Relaxed structures from a DFT study of Al on Si's site next to C on Si's site in Si3N4 (P63/m)

They can include metastable forms, forms that only their symmetry keeps from distorting, and reference structures, such as a clean host or a free molecule. Many lattices were held, and may come from another functional. Learned potentials proposed many of the starting structures, and made any amorphous part.

A supercell with the defect (1 Al, 1 C, 96 N and 70 Si atoms, net moment 1 μB), relaxed in HSE06:
168
Lattice="0 -13.173 0 11.4082 -6.5865 0 -3.8027 6.5865 11.6245" pbc="T T T"
Si 5.403 -14.69 0.733
Si 10.017 -14.345 0.74
N 5.226 -12.964 0.725
N 1.375 -11.216 0.723
N 8.992 -11.213 0.71
Si -0.209 -10.509 0.729
Si 7.407 -10.499 0.721
N -0.002 -8.792 0.733
N 4.815 -8.759 0.729
N 7.594 -8.784 0.739
Si 1.591 -8.119 0.726
Si 9.188 -8.098 0.723
Si 6.221 -7.745 0.733
N 1.423 -6.392 0.723
N 8.994 -6.369 0.745
N 5.173 -4.621 0.736
Si 3.587 -3.9 0.729
N 1.059 -2.18 0.733
N 3.819 -2.189 0.726
Si 2.417 -1.167 0.719
N 8.615 -15.369 0.765
N 0.006 -4.392 2.146
Si 0.225 -2.662 2.139
N 10.386 -17.582 2.187
Si 7.814 -15.851 2.233
N 6.235 -15.136 2.193
N 2.419 -13.372 2.173
N 9.986 -13.389 2.192
Si 5.188 -12.013 2.175
Si 2.217 -11.655 2.177
Si 9.824 -11.655 2.167
N 3.806 -10.973 2.18
N 6.596 -11.001 2.175
Si 4.012 -9.257 2.183
N 2.422 -8.563 2.184
N 10.034 -8.549 2.176
N 6.188 -6.792 2.187
Si 1.387 -5.431 2.17
Si 8.982 -5.429 2.196
Si 6.008 -5.068 2.194
N 2.798 -4.42 2.187
N 7.6 -4.39 2.234
Si 5.38 -14.686 3.626
N 5.214 -12.963 3.63
N 1.37 -11.209 3.632
N 8.987 -11.2 3.624
Si -0.212 -10.495 3.636
Si 7.401 -10.496 3.626
N -0.006 -8.779 3.639
N 4.816 -8.756 3.639
N 7.607 -8.779 3.638
Si 1.586 -8.103 3.632
Si 9.204 -8.106 3.63
Si 6.226 -7.74 3.64
N 1.413 -6.377 3.631
Si 3.598 -3.912 3.639
N 1.016 -2.173 3.622
N 3.799 -2.196 3.638
Si 2.417 -1.154 3.62
N 8.612 -15.349 3.718
Si 10.02 -14.329 3.651
N 9.007 -6.373 3.653
N 5.192 -4.61 3.658
Si 5.183 -12.01 5.078
Si 2.209 -11.657 5.083
N 3.798 -10.98 5.081
N 6.591 -11 5.08
Si 4 -9.265 5.085
N 2.411 -8.564 5.088
N -1.419 -6.787 5.096
N 6.201 -6.791 5.099
Si 1.389 -5.429 5.084
Si 8.995 -5.432 5.11
Si -1.587 -5.053 5.078
Si 6.018 -5.067 5.117
N 0.008 -4.39 5.081
N 2.792 -4.405 5.095
Si 0.221 -2.67 5.074
N -1.371 -1.979 5.082
N 6.207 -1.963 5.085
N 2.406 -0.208 5.082
N -1.027 2.195 5.095
N 7.618 -4.368 5.216
Si 7.775 -2.639 5.186
N 5.213 -12.955 6.538
N 1.372 -11.202 6.537
N 8.986 -11.185 6.531
Si -0.213 -10.504 6.549
Si 7.394 -10.498 6.534
N -0.035 -8.781 6.542
N 4.806 -8.78 6.537
N 7.603 -8.785 6.538
Si 1.575 -8.109 6.538
Si 9.202 -8.126 6.536
Si 6.208 -7.763 6.544
N 1.415 -6.382 6.535
N 9.049 -6.399 6.541
Si 3.601 -3.912 6.55
N 1.038 -2.167 6.528
Si 5.413 -1.495 6.529
Si 2.441 -1.15 6.537
Si -1.369 -7.69 6.567
N 5.181 -4.623 6.562
N 3.839 -2.191 6.571
N 8.465 -15.135 6.713
Si 5.174 -12.001 7.989
N 3.79 -10.976 7.989
N 6.588 -11.002 7.987
Si 3.997 -9.263 7.999
N 2.405 -8.565 7.994
N 6.116 -6.857 8.003
N -1.3 -6.708 7.966
Si 1.384 -5.434 7.991
Si 5.987 -5.133 8.013
Si -1.564 -5.004 7.982
N 7.591 -4.52 8.027
N 0.029 -4.363 7.988
N 2.784 -4.409 7.991
Si 0.237 -2.657 7.987
N -1.37 -2.004 7.984
C 7.798 -1.952 7.954
N 6.414 -1.863 7.972
N 2.397 -0.202 7.99
Si -2.388 1.112 8.009
Si 2.204 1.52 7.995
N -1.011 2.164 7.995
N -2.919 4.654 9.117
Si 7.393 -10.51 9.445
N -0.03 -8.782 9.436
N 7.605 -8.798 9.446
Si -1.373 -7.695 9.369
N 1.417 -6.384 9.445
N -2.423 -4.613 9.437
N 5.159 -4.64 9.443
Si 3.596 -3.908 9.439
N 3.834 -2.191 9.386
Si -2.2 -1.56 9.445
Si 2.441 -1.153 9.441
N -2.312 0.156 9.447
N 5.203 0.223 9.433
Si -0.214 2.669 9.445
N 4.807 -8.8 9.462
Si 1.577 -8.111 9.453
Si 6.205 -7.78 9.457
N 1.033 -2.169 9.45
Si 5.418 -1.494 9.467
N 1.374 1.97 9.453
N 7.611 -4.478 10.734
Al 7.816 -2.651 10.775
Si 5.179 -12.023 10.908
N 3.796 -10.987 10.919
N 6.589 -11.011 10.9
Si 4.004 -9.275 10.924
N 2.424 -8.561 10.902
N -1.431 -6.812 10.864
N 6.163 -6.832 10.905
Si 1.39 -5.432 10.896
Si -1.594 -5.08 10.891
Si 6.023 -5.098 10.875
N 0.002 -4.404 10.894
N 2.783 -4.395 10.893
Si 0.217 -2.686 10.9
N -1.377 -2.007 10.904
N 6.164 -1.93 10.901
N 2.402 -0.212 10.899
Si -2.412 1.125 10.879
Si 2.207 1.513 10.908
N -1.031 2.192 10.896
